Relaxed structures: Cu5Ge

In Cu5Ge, every Cu atom was replaced by Li, Mn, Ag or Au. Each began in the structure of Cu5Ge, and the atoms and the lattice relaxed within its symmetry.

Cu5Ge (R32), relaxed in PBEsol (our DFT code):
{"group": "R32", "cell": {"a": 4.44, "c": 12.519}, "sites": [["Cu", "6c", 0, 0, 0.1672], ["Cu", "9d", 0, 0.3315, 0], ["Ge", "3b", 0, 0, 0.5]]}

Cu5Ge (R32), relaxed in HSE06 (our DFT code):
{"group": "R32", "cell": {"a": 4.496, "c": 12.772}, "sites": [["Cu", "6c", 0, 0, 0.1652], ["Cu", "9d", 0, 0.3344, 0], ["Ge", "3b", 0, 0, 0.5]]}

Cu5Ge (R32), relaxed in optB88-vdW (SIESTA):
{"group": "R32", "cell": {"a": 4.526, "c": 12.76}, "sites": [["Cu", "6c", 0, 0, 0.1676], ["Cu", "9d", 0, 0.3291, 0], ["Ge", "3b", 0, 0, 0.5]]}

Li5Ge (R32), relaxed in PBEsol (our DFT code):
{"group": "R32", "cell": {"a": 4.889, "c": 13.643}, "sites": [["Ge", "3b", 0, 0, 0.5], ["Li", "6c", 0, 0, 0.1563], ["Li", "9d", 0, 0.3588, 0]]}

Li5Ge (R32), relaxed in r2SCAN (our DFT code):
{"group": "R32", "cell": {"a": 4.926, "c": 13.716}, "sites": [["Ge", "3b", 0, 0, 0.5], ["Li", "6c", 0, 0, 0.155], ["Li", "9d", 0, 0.3618, 0]]}

Li5Ge (R32), relaxed in HSE06 (our DFT code):
{"group": "R32", "cell": {"a": 4.911, "c": 13.666}, "sites": [["Ge", "3b", 0, 0, 0.5], ["Li", "6c", 0, 0, 0.1552], ["Li", "9d", 0, 0.3609, 0]]}

Li5Ge (R32), relaxed in optB88-vdW (SIESTA):
{"group": "R32", "cell": {"a": 4.936, "c": 13.779}, "sites": [["Ge", "3b", 0, 0, 0.5], ["Li", "6c", 0, 0, 0.1564], ["Li", "9d", 0, 0.3554, 0]]}

Mn5Ge (R32), spin-polarized, not the ground state, relaxed in r2SCAN (our DFT code) (doubtful):
{"group": "R32", "cell": {"a": 4.796, "c": 13.175}, "sites": [["Ge", "3b", 0, 0, 0.5], ["Mn", "6c", 0, 0, 0.1646], ["Mn", "9d", 0, 0.349, 0]]}

Mn5Ge (R32), spin-polarized, not the ground state, relaxed in HSE06 (our DFT code) (doubtful):
{"group": "R32", "cell": {"a": 4.98, "c": 13.917}, "sites": [["Ge", "3b", 0, 0, 0.5], ["Mn", "6c", 0, 0, 0.1667], ["Mn", "9d", 0, 0.34, 0]]}

Mn5Ge (R32), spin-polarized, not the ground state, relaxed in optB88-vdW (SIESTA) (doubtful):
{"group": "R32", "cell": {"a": 4.351, "c": 12.517}, "sites": [["Ge", "3b", 0, 0, 0.5], ["Mn", "6c", 0, 0, 0.1631], ["Mn", "9d", 0, 0.3317, 0]]}

Ag5Ge (R32), relaxed in r2SCAN (our DFT code):
{"group": "R32", "cell": {"a": 5.025, "c": 14.232}, "sites": [["Ag", "6c", 0, 0, 0.1662], ["Ag", "9d", 0, 0.3351, 0], ["Ge", "3b", 0, 0, 0.5]]}

Ag5Ge (R32), relaxed in HSE06 (our DFT code):
{"group": "R32", "cell": {"a": 5.044, "c": 14.393}, "sites": [["Ag", "6c", 0, 0, 0.1663], ["Ag", "9d", 0, 0.3354, 0], ["Ge", "3b", 0, 0, 0.5]]}

Ag5Ge (R32), relaxed in optB88-vdW (SIESTA):
{"group": "R32", "cell": {"a": 5.089, "c": 14.403}, "sites": [["Ag", "6c", 0, 0, 0.1671], ["Ag", "9d", 0, 0.333, 0], ["Ge", "3b", 0, 0, 0.5]]}

Au5Ge (R32), relaxed in r2SCAN (our DFT code):
{"group": "R32", "cell": {"a": 5.038, "c": 14.41}, "sites": [["Au", "6c", 0, 0, 0.1687], ["Au", "9d", 0, 0.3323, 0], ["Ge", "3b", 0, 0, 0.5]]}

Au5Ge (R32), relaxed in HSE06 (our DFT code):
{"group": "R32", "cell": {"a": 5.026, "c": 14.487}, "sites": [["Au", "6c", 0, 0, 0.1691], ["Au", "9d", 0, 0.3323, 0], ["Ge", "3b", 0, 0, 0.5]]}

Au5Ge (R32), relaxed in optB88-vdW (SIESTA):
{"group": "R32", "cell": {"a": 5.119, "c": 14.616}, "sites": [["Au", "6c", 0, 0, 0.1686], ["Au", "9d", 0, 0.3315, 0], ["Ge", "3b", 0, 0, 0.5]]}
